Relaxed structures: Fm-3m RbH(100) on P63mc InN(11-20)

2 cells of RbH(100) on 1 of InN(11-20), with [010] along [0001]; the film is strained by +2.9% and −4.0% in the plane and +0.3% along its normal. The learned potential PET-MAD placed the film on the substrate, for up to three pairs of terminations. DFT then relaxed up to 6 Å on each side of the interface, with the rest of the substrate held and the rest of the film rigid, and the same atoms of each slab alone.

The interface (14 H, 26 In, 26 N and 14 Rb atoms), relaxed in r2SCAN+rVV10:
80
Lattice="5.723 0 0 0 6.1322 0 0 0 56" pbc="T T F"
N 0.712 1.997 7.22
N 3.573 4.13 7.223
In 2.737 2.245 7.469
In 5.599 3.882 7.472
In 0.01 0.993 8.972
N 3.57 1.031 9.017
N 0.709 5.1 9.018
In 2.872 5.137 8.974
N 0.695 2.032 10.773
In 2.865 2.053 10.811
In 0.003 4.077 10.812
N 3.556 4.099 10.774
In 0.011 1.022 12.553
N 3.566 1.022 12.553
N 0.705 5.11 12.553
In 2.872 5.11 12.553
N 0.705 2.044 14.323
In 2.872 2.044 14.323
In 0.011 4.088 14.323
N 3.566 4.088 14.323
In 0.011 1.022 16.093
N 3.566 1.022 16.093
N 0.705 5.11 16.093
In 2.872 5.11 16.093
N 0.705 2.044 17.863
In 2.872 2.044 17.863
In 0.011 4.088 17.863
N 3.566 4.088 17.863
In 0.011 1.022 19.634
N 3.566 1.022 19.634
N 0.705 5.11 19.634
In 2.872 5.11 19.634
N 0.705 2.044 21.404
In 2.872 2.044 21.404
In 0.011 4.088 21.404
N 3.566 4.088 21.404
In 0.011 1.022 23.174
N 3.566 1.022 23.174
N 0.705 5.11 23.174
In 2.872 5.11 23.174
N 0.711 2.047 24.926
In 2.877 2.043 24.947
In 0.015 4.089 24.947
N 3.572 4.084 24.927
In 0.021 1.033 26.713
N 3.577 1.004 26.728
N 0.716 5.127 26.729
In 2.883 5.097 26.713
N 0.72 2.053 28.427
In 2.824 2.108 28.408
In 5.686 4.021 28.408
N 3.581 4.077 28.428
H 3.109 1.562 30.357
H 0.248 4.562 30.36
Rb 0.135 1.291 30.833
Rb 2.997 4.83 30.837
H 0.298 1.484 33.844
Rb 3.151 1.524 33.803
Rb 0.29 4.534 33.799
H 3.16 4.567 33.844
Rb 0.292 1.491 36.781
H 3.153 1.491 36.781
H 0.292 4.557 36.781
Rb 3.153 4.557 36.781
H 0.292 1.491 39.771
Rb 3.153 1.491 39.771
Rb 0.292 4.557 39.771
H 3.153 4.557 39.771
Rb 0.292 1.491 42.761
H 3.153 1.491 42.761
H 0.292 4.557 42.761
Rb 3.153 4.557 42.761
Rb 3.163 1.499 45.747
Rb 0.301 4.565 45.747
H 0.292 1.487 45.763
H 3.154 4.553 45.763
Rb 0.29 1.488 48.737
H 3.147 1.48 48.658
H 0.286 4.546 48.658
Rb 3.151 4.554 48.737

The strained slab of Fm-3m RbH(100) alone (14 H and 14 Rb atoms), relaxed in r2SCAN+rVV10:
28
Lattice="5.723 0 0 0 6.1322 0 0 0 32" pbc="T T F"
Rb 0.285 1.474 7.03
Rb 3.147 4.54 7.03
H 3.144 1.471 7.126
H 0.283 4.537 7.126
H 0.284 1.473 10.015
Rb 3.148 1.475 10.028
Rb 0.286 4.541 10.028
H 3.146 4.539 10.015
Rb 0.286 1.474 13.014
H 3.148 1.474 13.014
H 0.286 4.54 13.014
Rb 3.148 4.54 13.014
H 0.286 1.474 16.004
Rb 3.148 1.474 16.004
Rb 0.286 4.54 16.004
H 3.148 4.54 16.004
Rb 0.286 1.474 18.994
H 3.148 1.474 18.994
H 0.286 4.54 18.994
Rb 3.148 4.54 18.994
H 0.287 1.471 21.996
Rb 3.158 1.483 21.98
Rb 0.296 4.549 21.98
H 3.149 4.537 21.996
H 3.142 1.464 24.89
H 0.28 4.53 24.89
Rb 0.284 1.472 24.97
Rb 3.146 4.538 24.97
